Relaxed structures: Fm-3m RbCl(100) on Fm-3m CaO(100)

1 cell of RbCl(100) on 2 of CaO(100), with [01-1] along [001]; the film is strained by +3.4% and +3.4% in the plane and −0.7% along its normal. The learned potential PET-MAD placed the film on the substrate, for up to three pairs of terminations. DFT then relaxed up to 6 Å on each side of the interface, with the rest of the substrate held and the rest of the film rigid, and the same atoms of each slab alone.

The interface (16 Ca, 6 Cl, 16 O and 6 Rb atoms), relaxed in r2SCAN+rVV10:
44
Lattice="3.3892 3.3892 0 -3.3892 3.3892 0 0 0 50.4" pbc="T T F"
O -0.001 3.386 7.12
Ca -1.694 5.081 7.089
Ca 1.695 5.081 7.089
O -0.001 6.775 7.12
O 1.694 1.694 9.465
Ca -3.388 3.388 9.455
Ca 0.001 3.388 9.455
O 1.694 5.084 9.465
O 0 0 11.847
Ca -1.695 1.695 11.847
Ca 1.695 1.695 11.847
O 0 3.389 11.847
Ca 0 0 14.244
O -1.695 1.695 14.244
O 1.695 1.695 14.244
Ca 0 3.389 14.244
O 0 0 16.64
Ca -1.695 1.695 16.64
Ca 1.695 1.695 16.64
O 0 3.389 16.64
Ca 0 0 19.037
O -1.695 1.695 19.037
O 1.695 1.695 19.037
Ca 0 3.389 19.037
O 0 0 21.442
Ca -1.694 1.695 21.429
Ca 1.695 1.695 21.429
O 0.001 3.39 21.419
Ca 0.001 3.39 23.689
O -1.694 1.696 23.78
O -1.694 5.084 23.78
Ca 0.001 0.001 23.915
Rb -0.013 3.389 27.028
Cl 3.38 3.39 26.993
Cl -0.006 3.39 30.239
Rb 3.384 3.39 30.243
Rb -0.002 3.387 33.5
Cl 3.387 3.387 33.5
Cl -0.002 3.387 36.754
Rb 3.387 3.387 36.754
Rb 0.01 3.396 40.016
Cl 3.381 3.385 40.022
Cl -0.002 3.385 43.259
Rb -0.001 6.776 43.253

The strained slab of Fm-3m RbCl(100) alone (6 Cl and 6 Rb atoms), relaxed in r2SCAN+rVV10:
12
Lattice="3.3892 3.3892 0 -3.3892 3.3892 0 0 0 30.24" pbc="T T F"
Cl -0.006 0.01 6.99
Rb -0.003 3.391 7.001
Rb -0.005 0.016 10.219
Cl 0.002 3.406 10.219
Rb 0.004 3.383 13.491
Cl 0.004 6.772 13.491
Cl 0.004 3.383 16.745
Rb 0.004 6.772 16.745
Rb 0.016 3.392 20.007
Cl -0.003 6.771 20.012
Cl 0.003 3.381 23.25
Rb 0.005 6.773 23.244
